Relaxed surfaces of Cs3P3O2F16 (P-1)

Miller indices refer to the conventional cell with roughly a = 7.5 Å, b = 7.5 Å, c = 7.7 Å, alpha = 90.0°, beta = 90.0°, gamma = 120.0°. A slab's termination, or an adsorbate's site, needn't be the most stable one. Unless it was free, the lattice is the bulk crystal's, which may come from another functional.

A (1-20) slab (9 Cs, 48 F, 6 O and 9 P atoms), relaxed in r2SCAN+rVV10 with the first 36 atoms held:
72
Lattice="7.8949 0 0 0.3261 13.1181 0 0 0 29.201" pbc="T T F"
F 5.359 9.322 12.264
F 7.853 5.118 12.448
F 4.94 11.579 12.383
P 3.309 2.366 12.729
Cs 7.288 2.12 12.881
P 0.733 6.475 12.871
Cs 4.68 6.475 12.871
Cs 2.072 10.83 12.862
P 6.052 10.584 13.014
F 1.508 7.831 13.294
F 4.421 1.37 13.36
F 4.001 3.628 13.479
F 7.191 9.626 13.643
F 6.748 11.873 13.721
F 1.68 5.637 13.877
F 2.37 2.145 14.03
F 7.561 6.71 14.062
O 5.039 10.401 14.373
O 5.055 9.023 14.861
F 7.397 4.161 15.204
F 2.532 12.714 15.172
F 0.192 0.669 15.357
F 3.345 7.551 15.513
F 2.903 9.798 15.591
F 5.766 2.678 15.755
F 5.346 4.936 15.874
F 0.691 11.593 15.939
P 4.041 8.84 16.219
Cs 2.479 4.186 16.353
Cs 8.021 8.594 16.371
P 1.465 12.949 16.362
Cs 5.413 12.949 16.362
P 6.459 3.94 16.505
F 1.914 1.188 16.785
F 5.154 7.845 16.85
F 4.734 10.102 16.969
F 2.009 12.601 7.855
F 6.163 4.26 8.158
F 7.785 0.842 8.356
F 4.433 2.893 8.758
F 4.229 5.172 9.017
F 8.125 11.781 9.051
P 1.236 13.024 9.184
F 1.914 1.175 9.363
Cs 1.313 4.163 9.353
P 5.295 4.055 9.491
Cs 5.237 13.116 9.637
F 6.373 2.933 10.003
F 2.261 12.114 10.073
F 6.164 5.207 10.227
F 0.15 0.342 10.572
O 4.358 3.903 10.915
O 4.326 2.529 11.385
F 1.814 6.234 11.681
F 6.982 10.831 11.716
F 7.702 7.31 11.866
F 2.613 1.078 12.035
F 2.174 3.329 12.097
F 7.605 2.963 17.124
F 7.186 5.215 17.206
F 2.386 12.116 17.373
F 3.093 8.603 17.508
F 0.051 0.067 17.551
O 5.461 3.775 17.856
O 5.394 2.386 18.29
F 3.643 1.019 18.963
F 3.315 3.28 19.153
P 4.443 2.229 19.704
Cs 0.525 1.973 19.807
F 5.532 1.138 20.225
F 5.234 3.406 20.441
F 3.538 1.986 21.018
